Relaxed structures: R-3 MgTiO3(01-12) on P63/mmc WSe2(0001)

2 cells of MgTiO3(01-12) on 6 of WSe2(0001), with [01-1-1] along [1-100]; the film is strained by +4.9% and −1.9% in the plane and −0.7% along its normal. The learned potential PET-MAD placed the film on the substrate, for up to three pairs of terminations. DFT then relaxed up to 6 Å on each side of the interface, with the rest of the substrate held and the rest of the film rigid, and the same atoms of each slab alone.

The interface (20 Mg, 60 O, 48 Se, 20 Ti and 24 W atoms), relaxed in r2SCAN+rVV10:
172
Lattice="0 5.7146 0 -9.8979 0 0 0 0 56" pbc="T T F"
Se -8.242 0.946 6.722
Se -4.942 0.946 6.722
Se -1.643 0.946 6.722
Se -9.892 3.803 6.722
Se -6.592 3.803 6.722
Se -3.293 3.803 6.722
W -9.894 1.898 8.386
W -6.595 1.898 8.386
W -3.296 1.898 8.386
W -8.245 4.755 8.386
W -4.945 4.755 8.386
W -1.646 4.755 8.386
Se -8.245 0.945 10.046
Se -4.945 0.945 10.046
Se -1.646 0.945 10.046
Se -9.894 3.803 10.046
Se -6.595 3.803 10.046
Se -3.296 3.803 10.046
Se -6.599 1.905 13.362
Se -3.299 1.905 13.362
Se 0 1.905 13.362
Se -8.248 4.762 13.362
Se -4.949 4.762 13.362
Se -1.65 4.762 13.362
W -8.248 0.952 15.028
W -4.949 0.952 15.028
W -1.65 0.952 15.028
W -6.599 3.81 15.028
W -3.299 3.81 15.028
W 0 3.81 15.028
Se -6.599 1.905 16.695
Se -3.299 1.905 16.695
Se 0 1.905 16.695
Se -8.248 4.762 16.695
Se -4.949 4.762 16.695
Se -1.65 4.762 16.695
Se -8.248 0.952 19.904
Se -4.949 0.952 19.904
Se -1.65 0.952 19.904
Se -6.599 3.81 19.904
Se -3.299 3.81 19.904
Se 0 3.81 19.904
W -6.599 1.905 21.57
W -3.299 1.905 21.57
W 0 1.905 21.57
W -8.248 4.762 21.57
W -4.949 4.762 21.57
W -1.65 4.762 21.57
Se -8.248 0.952 23.236
Se -4.949 0.952 23.236
Se -1.65 0.952 23.236
Se -6.599 3.81 23.236
Se -3.299 3.81 23.236
Se 0 3.81 23.236
Se -8.276 2.828 26.473
Se -4.967 2.822 26.483
Se -1.681 2.843 26.506
Se -6.624 5.681 26.467
Se -3.319 5.697 26.498
Se -0.033 5.688 26.492
W -6.624 1.867 28.134
W -0.019 1.878 28.147
W -8.267 4.734 28.14
W -4.983 4.728 28.136
W -3.332 1.884 28.169
W -1.675 4.747 28.171
Se -8.267 2.826 29.787
Se -4.999 2.832 29.827
Se -1.66 2.839 29.817
Se -6.618 5.68 29.806
Se -3.354 5.689 29.809
Se -0.006 5.695 29.827
O -7.359 1.254 32.444
O -2.403 1.209 32.462
O -8.196 4.023 32.536
O -3.271 3.97 32.508
Mg -9.017 0.216 32.794
Mg -4.056 0.186 32.82
Ti -6.829 2.921 32.943
Ti -1.885 2.892 32.892
O -5.62 4.564 33.384
O -0.687 4.564 33.376
O -0.129 1.933 33.528
O -5.083 1.917 33.562
Ti -9.256 3.475 34.244
Mg -6.581 0.433 34.25
Mg -1.626 0.436 34.261
Ti -4.282 3.447 34.26
O -2.527 2.684 34.636
O -7.489 2.696 34.652
O -3.459 5.429 34.734
O -8.424 5.456 34.729
O -9.825 3.588 36.011
O -4.872 3.579 36.018
O -5.815 0.654 36.124
O -0.865 0.662 36.127
Ti -9.101 5.587 36.431
Ti -4.153 5.582 36.431
Mg -6.651 2.694 36.466
Mg -1.701 2.695 36.461
O -8.178 1.327 37.158
O -3.231 1.325 37.153
O -7.595 4.412 37.268
O -2.644 4.41 37.271
Ti -6.65 0.149 37.973
Ti -1.701 0.149 37.973
Mg -9.111 3.017 37.959
Mg -4.162 3.017 37.959
O -5.008 5.048 38.267
O -0.059 5.048 38.267
O -5.966 2.15 38.361
O -1.017 2.15 38.361
O -7.31 0.304 39.707
O -2.361 0.304 39.707
O -8.271 3.121 39.801
O -3.322 3.121 39.801
Ti -6.629 2.306 40.095
Ti -1.68 2.306 40.095
Mg -9.116 5.154 40.11
Mg -4.167 5.154 40.11
O -5.698 3.771 40.811
O -0.749 3.771 40.811
O -5.107 1.136 40.924
O -0.158 1.136 40.924
Ti -9.124 2.6 41.64
Ti -4.175 2.6 41.64
Mg -6.637 5.468 41.625
Mg -1.688 5.468 41.625
O -7.482 1.785 41.934
O -2.534 1.785 41.934
O -8.44 4.602 42.027
O -3.491 4.602 42.027
O -9.784 2.756 43.374
O -4.835 2.756 43.374
O -5.797 5.573 43.468
O -0.848 5.573 43.468
Mg -6.641 1.892 43.777
Mg -1.692 1.892 43.777
Ti -9.103 4.758 43.762
Ti -4.154 4.758 43.762
O -8.173 0.508 44.478
O -3.224 0.508 44.478
O -7.579 3.587 44.575
O -2.63 3.587 44.575
Mg -9.103 2.22 45.272
Mg -4.154 2.22 45.272
Ti -6.654 5.042 45.298
Ti -1.705 5.042 45.298
O -4.996 4.246 45.601
O -0.047 4.246 45.601
O -5.931 1.323 45.715
O -0.982 1.323 45.715
O -7.339 5.183 46.997
O -2.39 5.183 46.997
O -8.266 2.229 47.096
O -3.317 2.229 47.096
Ti -6.503 1.442 47.479
Ti -1.554 1.442 47.479
Mg -9.182 4.454 47.476
Mg -4.234 4.454 47.476
O -5.72 2.981 48.192
O -0.771 2.981 48.192
O -5.182 0.335 48.346
O -0.233 0.335 48.346
Ti -8.906 2.003 48.813
Ti -3.958 2.003 48.813
Mg -6.758 4.7 48.904
Mg -1.809 4.7 48.904
O -7.539 0.914 49.218
O -2.59 0.914 49.218
O -8.386 3.66 49.312
O -3.437 3.66 49.312

The strained slab of R-3 MgTiO3(01-12) alone (20 Mg, 60 O and 20 Ti atoms), relaxed in r2SCAN+rVV10:
100
Lattice="0 5.7146 0 -9.8979 0 0 0 0 30.24" pbc="T T F"
O -7.362 1.224 6.676
O -2.413 1.223 6.676
O -8.224 3.977 6.756
O -3.275 3.977 6.756
Mg -8.998 0.186 7.071
Mg -4.049 0.187 7.072
Ti -6.859 2.889 7.172
Ti -1.909 2.889 7.173
O -5.636 4.554 7.631
O -0.687 4.553 7.631
O -5.094 1.908 7.799
O -0.144 1.908 7.8
Mg -6.577 0.427 8.503
Mg -1.628 0.427 8.503
Ti -9.264 3.448 8.5
Ti -4.316 3.448 8.499
O -7.5 2.67 8.893
O -2.551 2.67 8.893
O -8.415 5.427 8.983
O -3.466 5.427 8.983
O -9.834 3.569 10.265
O -4.885 3.569 10.264
O -5.819 0.644 10.377
O -0.87 0.644 10.377
Mg -6.66 2.68 10.714
Mg -1.711 2.68 10.714
Ti -9.107 5.57 10.683
Ti -4.158 5.57 10.683
O -8.186 1.31 11.407
O -3.237 1.31 11.407
O -7.602 4.395 11.52
O -2.653 4.395 11.52
Ti -6.656 0.133 12.224
Ti -1.707 0.133 12.224
Mg -9.118 3.001 12.209
Mg -4.169 3.001 12.209
O -5.015 5.032 12.518
O -0.066 5.032 12.518
O -5.973 2.134 12.611
O -1.024 2.134 12.611
O -7.316 0.288 13.958
O -2.367 0.288 13.958
O -8.278 3.105 14.052
O -3.329 3.105 14.052
Ti -6.635 2.29 14.346
Ti -1.687 2.29 14.346
Mg -9.123 5.138 14.361
Mg -4.173 5.138 14.361
O -5.705 3.755 15.062
O -0.756 3.755 15.062
O -5.113 1.12 15.174
O -0.164 1.12 15.174
Ti -9.131 2.584 15.89
Ti -4.182 2.584 15.89
Mg -6.643 5.452 15.876
Mg -1.694 5.452 15.876
O -7.489 1.769 16.184
O -2.54 1.769 16.184
O -8.447 4.586 16.278
O -3.498 4.586 16.278
O -9.791 2.74 17.624
O -4.842 2.74 17.624
O -5.804 5.557 17.718
O -0.855 5.557 17.718
Mg -6.648 1.876 18.027
Mg -1.699 1.876 18.027
Ti -9.11 4.742 18.012
Ti -4.161 4.742 18.012
O -8.18 0.492 18.728
O -3.231 0.492 18.728
O -7.585 3.571 18.825
O -2.636 3.571 18.825
Mg -9.109 2.204 19.523
Mg -4.16 2.204 19.523
Ti -6.661 5.026 19.548
Ti -1.712 5.026 19.548
O -5.003 4.23 19.852
O -0.054 4.23 19.852
O -5.937 1.308 19.966
O -0.988 1.308 19.966
O -7.346 5.167 21.248
O -2.397 5.167 21.248
O -8.273 2.213 21.346
O -3.324 2.213 21.346
Ti -6.51 1.426 21.73
Ti -1.561 1.426 21.73
Mg -9.189 4.438 21.727
Mg -4.24 4.438 21.727
O -5.727 2.966 22.442
O -0.778 2.966 22.442
O -5.189 0.319 22.596
O -0.24 0.319 22.596
Ti -8.913 1.987 23.064
Ti -3.964 1.987 23.064
Mg -6.765 4.684 23.155
Mg -1.816 4.684 23.155
O -7.546 0.898 23.469
O -2.597 0.898 23.469
O -8.393 3.644 23.562
O -3.444 3.644 23.562
